Relaxed crystal structures

Sr3CdO4 (Pm-3m), relaxed in r2SCAN:
{"group": "Pm-3m", "cell": {"a": 5.053}, "sites": [["Sr", "3c", 0, 0.5, 0.5], ["Cd", "1a", 0, 0, 0], ["O", "1b", 0.5, 0.5, 0.5], ["O", "3d", 0.5, 0, 0]]}

CaMg3O4 (Pm-3m), relaxed in r2SCAN:
{"group": "Pm-3m", "cell": {"a": 4.401}, "sites": [["Ca", "1a", 0, 0, 0], ["Mg", "3c", 0, 0.5, 0.5], ["O", "1b", 0.5, 0.5, 0.5], ["O", "3d", 0.5, 0, 0]]}
